Relaxed surfaces of GeTa2O6 (Cc)

Miller indices refer to the conventional cell with roughly a = 16.9 Å, b = 4.8 Å, c = 5.5 Å, beta = 90.3°. A slab's termination, or an adsorbate's site, needn't be the most stable one. Unless it was free, the lattice is the bulk crystal's, which may come from another functional.

A (100) slab (4 Ge, 24 O and 8 Ta atoms), relaxed in r2SCAN+rVV10 with the first 18 atoms held:
36
Lattice="4.8404 0 0 0 5.5192 0 0 0 31.7258" pbc="T T F"
O 2.738 0.905 12.32
O 2.103 3.665 12.32
Ta 1.225 1.878 13.112
Ta 3.615 4.637 13.112
O 0.222 0.402 13.6
O 4.618 3.161 13.6
O 2.047 2.299 14.824
O 2.793 5.058 14.824
Ge 3.364 1.199 15.863
Ge 1.477 3.958 15.863
O 2.061 0.738 17.139
O 2.779 3.497 17.139
O 0.229 2.538 18.368
O 4.612 5.298 18.368
Ta 1.234 1.012 18.768
Ta 3.607 3.772 18.768
O 2.74 2.047 19.662
O 2.1 4.807 19.662
Ge 1.126 1.878 8.006
O 0.392 3.42 8.74
O 4.685 0.837 8.819
O 2.501 2.378 9.83
O 2.295 5.21 9.897
Ta 3.677 0.996 10.377
Ta 1.178 3.804 10.384
O 4.548 4.811 11.225
O 0.264 2.07 11.257
O 0.293 0.915 20.692
O 4.574 3.657 20.664
Ta 3.678 1.921 21.569
Ta 1.149 4.737 21.576
O 2.525 0.539 22.053
O 2.358 3.374 22.14
O 0.116 4.905 23.109
O 4.46 2.315 23.208
Ge 3.668 3.851 23.92

A (11-1) slab (6 Ge, 36 O and 12 Ta atoms), relaxed in r2SCAN+rVV10 with the first 20 atoms held:
54
Lattice="7.341 0 0 -1.5745 8.6114 0 0 0 27.371" pbc="T T F"
O 4.877 1.95 11.817
O 1.918 8.249 12.077
O -0.711 7.079 12.457
O 5.414 4.708 12.621
O 2.474 3.425 12.81
Ta 1.06 6.649 12.775
Ta 4.711 6.654 12.797
Ge 4.365 0.978 13.343
O 4.485 8.518 13.307
O 2.982 5.986 13.451
Ge 0.343 1.063 13.735
O 0.569 4.994 13.929
O 6.478 2.454 14.122
Ta 2.437 4.224 14.594
Ta 6.139 4.217 14.559
O 1.071 7.539 14.561
O 5.475 6.272 14.762
O 4.247 3.887 14.924
O 1.685 2.727 15.373
O 0.301 0.415 15.632
O 0.118 6.066 7.463
Ge -0.439 7.862 7.773
O 5.245 7.15 8.345
O 2.68 6 8.662
Ta 0.797 5.592 9.116
O 1.334 3.792 9.164
Ta 4.39 5.908 9.376
O 0.479 7.545 9.583
O 6.14 4.889 9.694
Ge 3.46 0.172 10.143
O 3.855 4.044 10.279
O 2.311 1.552 10.571
Ta 1.966 3.303 10.963
O 4.229 6.819 10.985
Ta 5.603 3.508 11.178
O 1.344 5.468 11.194
O 0.045 3.012 11.316
O 3.518 7.942 16.031
O 2.225 5.477 16.139
Ta 5.303 7.454 16.215
O -0.686 4.144 16.36
Ta 1.607 7.637 16.43
O 2.855 0.775 16.819
O -0.279 6.896 17.098
Ge 1.668 2.138 17.207
O 4.774 6.072 17.691
O 3.112 3.397 17.796
Ta -0.812 5.04 17.984
Ta 2.789 5.327 18.246
O 2.241 7.139 18.197
O 0.9 4.931 18.684
O 5.667 3.808 19.022
Ge 4.013 3.082 19.594
O 3.445 4.884 19.912

A (010) slab (10 Ge, 60 O and 20 Ta atoms), relaxed in r2SCAN+rVV10:
90
Lattice="5.5192 0 0 0.0567 16.8258 0 0 0 28.8882" pbc="T T F"
Ge 3.013 16.434 8.385
O 4.515 15.414 8.534
O 3.622 1.279 8.634
O 2.536 3.995 8.6
O 0.288 5.73 8.602
O 2.629 11.097 8.623
O 0.361 12.83 8.605
Ta 1.697 5.454 9.579
Ge 3.993 8.346 9.639
Ta 1.202 11.359 9.582
Ta 3.578 2.831 9.716
Ta 4.82 13.96 9.724
O 2.292 7.253 10.086
O 0.618 9.603 10.076
O 5.299 2.539 10.494
O 3.104 14.307 10.537
O 3.707 4.723 10.637
O 4.677 12.13 10.646
O 2.425 2.305 11.041
O 5.002 7.29 11.032
O 0.478 14.586 11.002
O 3.432 9.537 11.056
O 0.9 4.805 11.202
O 1.979 12.045 11.214
Ge 1.25 8.402 11.382
Ta 4.628 5.677 11.977
Ta 3.75 11.12 11.971
Ta 0.835 2.833 12.077
Ta 1.992 13.972 12.085
Ge 3.987 16.742 12.305
O 0.625 1.166 12.84
O 2.305 15.692 12.861
O 4.768 3.699 12.952
O 3.145 6.125 13.025
O 5.257 10.727 13.013
O 3.627 13.182 12.965
O 1.999 3.702 13.529
O 0.382 6.098 13.461
O 2.503 10.773 13.475
O 0.874 13.166 13.52
O 3.424 1.182 13.571
O 5.056 15.691 13.592
Ge 1.177 16.741 14.179
Ta 1.874 5.569 14.411
Ta 0.969 11.207 14.434
Ta 3.7 2.794 14.455
Ta 4.661 13.982 14.477
Ge 3.908 8.328 14.71
O 2.268 7.278 15.296
O 0.693 9.595 15.317
O 5.234 2.36 15.413
O 3.606 4.753 15.368
O 4.787 12.115 15.359
O 3.17 14.51 15.427
O 2.469 2.314 15.875
O 0.839 4.769 15.923
O 2.037 12.112 15.936
O 0.414 14.538 15.864
O 5.036 7.279 16.027
O 3.413 9.579 16.048
Ge 1.199 8.329 16.583
Ta 4.723 5.559 16.804
Ta 3.623 11.246 16.811
Ta 0.962 2.707 16.917
Ta 1.897 14.09 16.911
Ge 4.038 16.815 17.506
O 4.71 3.632 17.674
O 3.688 13.217 17.686
O 0.644 1.124 17.832
O 5.213 10.718 17.848
O 3.209 6.173 17.886
O 2.27 15.703 17.856
O 1.889 3.717 18.242
O 0.975 13.135 18.252
O 0.316 5.894 18.351
O 2.568 10.952 18.395
O 3.349 1.19 18.812
O 5.079 15.666 18.802
Ta 2.032 5.547 19.164
Ta 0.847 11.244 19.172
Ge 1.262 16.759 19.249
Ta 3.933 2.946 19.306
Ta 4.484 13.867 19.309
O 5.36 2.684 20.265
O 3.092 4.417 20.283
O 0.891 9.692 20.254
O 5.324 12.408 20.288
O 3.076 14.143 20.286
O 1.727 7.002 20.354
Ge 0.225 8.021 20.504

A (31-1) slab (8 Ge, 48 O and 16 Ta atoms), relaxed in r2SCAN+rVV10 with the first 28 atoms held:
72
Lattice="7.341 0 0 2.5749 10.0388 0 0 0 26.919" pbc="T T F"
Ge 0.215 0.696 11.685
Ta 1.989 4.155 11.675
Ta 5.629 4.175 11.705
O 6.63 8.073 11.745
O 2.329 2.352 11.891
Ge 3.534 0.914 12.021
O 4.485 9.72 12.03
O 7.439 3.977 12.133
Ta 4.711 7.796 12.214
Ta 8.401 7.783 12.195
O 5.414 5.914 12.738
O 4.877 3.05 12.963
O 2.982 7.403 13.062
O 2.474 4.782 13.37
O 8.412 9.248 13.549
O 7.91 6.644 13.86
O 3.493 0.98 14.025
O 5.475 8.135 14.187
Ge 4.365 2.681 14.735
Ta 6.139 6.141 14.724
O 0.863 0.02 14.795
Ta 2.437 6.16 14.754
O 6.478 4.337 14.941
O 6.06 1.666 15.08
Ge 7.684 2.9 15.071
O 4.247 5.962 15.183
Ta 5.21 9.769 15.245
Ta 8.86 9.781 15.264
O 6.518 2.124 7.742
O 7.768 4.457 7.739
O 5.128 6.861 7.917
O 2.738 2.066 8.115
O 4.431 4.075 8.14
Ta 0.97 2.529 8.543
Ta 4.841 2.192 8.617
O 2.438 6.131 8.699
Ge 5.624 8.406 8.798
O 4.902 0.306 8.926
O 7.45 7.635 8.888
Ge 8.86 9.092 8.909
Ta 4.235 5.683 9.066
Ta 7.915 5.707 9.097
O 1.314 3.889 9.834
O 0.661 1.266 9.869
O 6.173 5.291 9.995
O 5.388 2.704 10.302
O 4.418 7.336 10.42
O 3.746 4.723 10.854
O 9.194 9.042 10.919
O 8.614 6.143 11.094
O 2.263 7.912 15.805
O 1.795 5.098 16.124
O 7.143 9.291 16.07
O 6.458 6.706 16.496
O 2.945 1.242 16.613
O 4.709 8.723 16.912
O 7.608 2.633 17.026
O 6.982 0.067 17.098
Ta 2.945 8.284 17.838
Ta 6.641 8.29 17.872
O 3.426 3.646 17.985
Ge 2.011 4.885 18.014
Ge 5.234 5.583 18.149
O 3.453 6.388 18.079
O 8.446 7.849 18.23
Ta 3.473 1.769 18.305
Ta 7.327 1.427 18.389
O 5.557 1.884 18.832
O 6.447 9.911 18.772
O 5.767 7.132 19.033
O 1.787 1.836 19.168
O 3.121 9.524 19.191
